Relaxed structures from a DFT study of a single Cu adatom at a B step (with a triangular microfacet) of fcc Co(111)

They can include metastable forms and reference structures, such as a clean host or a free molecule. Learned potentials proposed many of the starting structures, and made any amorphous part.

A clean slab (Co96, net moment 175.3 μB), relaxed in r2SCAN+rVV10 with the first 48 atoms held:
96
Lattice="9.9088 0 0 0 11.6191 0 0 0 24.1" pbc="T T F"
Co 0 4.225 2
Co 2.477 4.225 2
Co 4.954 4.225 2
Co 7.432 4.225 2
Co 1.239 6.338 2.374
Co 3.716 6.338 2.374
Co 6.193 6.338 2.374
Co 8.67 6.338 2.374
Co 0 8.45 2.747
Co 2.477 8.45 2.747
Co 4.954 8.45 2.747
Co 7.432 8.45 2.747
Co 1.239 10.563 3.12
Co 3.716 10.563 3.12
Co 6.193 10.563 3.12
Co 8.67 10.563 3.12
Co 0 1.056 3.494
Co 2.477 1.056 3.494
Co 4.954 1.056 3.494
Co 7.432 1.056 3.494
Co 1.239 3.169 3.867
Co 3.716 3.169 3.867
Co 6.193 3.169 3.867
Co 8.67 3.169 3.867
Co 0 5.281 4.241
Co 2.477 5.281 4.241
Co 4.954 5.281 4.241
Co 7.432 5.281 4.241
Co 1.239 7.394 4.614
Co 3.716 7.394 4.614
Co 6.193 7.394 4.614
Co 8.67 7.394 4.614
Co 0 9.507 4.988
Co 2.477 9.507 4.988
Co 4.954 9.507 4.988
Co 7.432 9.507 4.988
Co 1.239 0 5.361
Co 3.716 0 5.361
Co 6.193 0 5.361
Co 8.67 0 5.361
Co 0 2.113 5.734
Co 2.477 2.113 5.734
Co 4.954 2.113 5.734
Co 7.432 2.113 5.734
Co 1.239 4.225 6.108
Co 3.716 4.225 6.108
Co 6.193 4.225 6.108
Co 8.67 4.225 6.108
Co 0 6.355 6.497
Co 2.477 6.355 6.497
Co 4.954 6.355 6.497
Co 7.432 6.355 6.497
Co 1.239 8.46 6.874
Co 3.716 8.46 6.874
Co 6.193 8.46 6.874
Co 8.67 8.46 6.874
Co 0 10.565 7.252
Co 2.477 10.565 7.252
Co 4.954 10.565 7.252
Co 7.432 10.565 7.252
Co 1.239 1.059 7.616
Co 3.716 1.059 7.616
Co 6.193 1.059 7.616
Co 8.67 1.059 7.616
Co 0 3.172 7.988
Co 2.477 3.172 7.988
Co 4.954 3.172 7.988
Co 7.432 3.172 7.988
Co 1.239 5.288 8.358
Co 3.716 5.288 8.358
Co 6.193 5.288 8.358
Co 8.67 5.288 8.358
Co 0 7.442 8.76
Co 2.477 7.442 8.76
Co 4.954 7.442 8.76
Co 7.432 7.442 8.76
Co 1.239 9.532 9.071
Co 3.716 9.532 9.071
Co 6.193 9.532 9.071
Co 8.67 9.532 9.071
Co 0 -0.001 9.412
Co 2.477 -0.001 9.412
Co 4.954 -0.001 9.412
Co 7.432 -0.001 9.412
Co 1.239 2.094 9.779
Co 3.716 2.094 9.779
Co 6.193 2.094 9.779
Co 8.67 2.094 9.779
Co 0 4.173 10.157
Co 2.477 4.173 10.157
Co 4.954 4.173 10.157
Co 7.432 4.173 10.157
Co 1.239 6.235 10.444
Co 3.716 6.235 10.444
Co 6.193 6.235 10.444
Co 8.67 6.235 10.444

A clean slab (Co96, net moment 167 μB), relaxed in RPBE with the first 48 atoms held:
96
Lattice="10.0595 0 0 0 11.7959 0 0 0 24.4666" pbc="T T F"
Co 0 4.289 2.03
Co 2.515 4.289 2.03
Co 5.03 4.289 2.03
Co 7.545 4.289 2.03
Co 1.258 6.434 2.41
Co 3.772 6.434 2.41
Co 6.287 6.434 2.41
Co 8.802 6.434 2.41
Co 0 8.579 2.789
Co 2.515 8.579 2.789
Co 5.03 8.579 2.789
Co 7.545 8.579 2.789
Co 1.258 10.723 3.168
Co 3.772 10.723 3.168
Co 6.287 10.723 3.168
Co 8.802 10.723 3.168
Co 0 1.072 3.547
Co 2.515 1.072 3.547
Co 5.03 1.072 3.547
Co 7.545 1.072 3.547
Co 1.258 3.217 3.926
Co 3.772 3.217 3.926
Co 6.287 3.217 3.926
Co 8.802 3.217 3.926
Co 0 5.362 4.305
Co 2.515 5.362 4.305
Co 5.03 5.362 4.305
Co 7.545 5.362 4.305
Co 1.258 7.506 4.684
Co 3.772 7.506 4.684
Co 6.287 7.506 4.684
Co 8.802 7.506 4.684
Co 0 9.651 5.064
Co 2.515 9.651 5.064
Co 5.03 9.651 5.064
Co 7.545 9.651 5.064
Co 1.258 0 5.443
Co 3.772 0 5.443
Co 6.287 0 5.443
Co 8.802 0 5.443
Co 0 2.145 5.822
Co 2.515 2.145 5.822
Co 5.03 2.145 5.822
Co 7.545 2.145 5.822
Co 1.258 4.289 6.201
Co 3.772 4.289 6.201
Co 6.287 4.289 6.201
Co 8.802 4.289 6.201
Co 0 6.446 6.602
Co 2.515 6.446 6.602
Co 5.03 6.446 6.602
Co 7.545 6.446 6.602
Co 1.258 8.581 6.993
Co 3.772 8.581 6.993
Co 6.287 8.581 6.993
Co 8.802 8.581 6.993
Co 0 10.72 7.379
Co 2.515 10.72 7.379
Co 5.03 10.72 7.379
Co 7.545 10.72 7.379
Co 1.258 1.07 7.746
Co 3.772 1.07 7.746
Co 6.287 1.07 7.746
Co 8.802 1.07 7.746
Co 0 3.215 8.121
Co 2.515 3.215 8.121
Co 5.03 3.215 8.121
Co 7.545 3.215 8.121
Co 1.258 5.37 8.497
Co 3.772 5.37 8.497
Co 6.287 5.37 8.497
Co 8.802 5.37 8.497
Co 0 7.542 8.902
Co 2.515 7.542 8.902
Co 5.03 7.542 8.902
Co 7.545 7.542 8.902
Co 1.258 9.672 9.217
Co 3.772 9.672 9.217
Co 6.287 9.672 9.217
Co 8.802 9.672 9.217
Co 0 0.012 9.572
Co 2.515 0.012 9.572
Co 5.03 0.012 9.572
Co 7.545 0.012 9.572
Co 1.258 2.144 9.948
Co 3.772 2.144 9.948
Co 6.287 2.144 9.948
Co 8.802 2.144 9.948
Co 0 4.269 10.323
Co 2.515 4.269 10.323
Co 5.03 4.269 10.323
Co 7.545 4.269 10.323
Co 1.258 6.365 10.64
Co 3.772 6.365 10.64
Co 6.287 6.365 10.64
Co 8.802 6.365 10.64
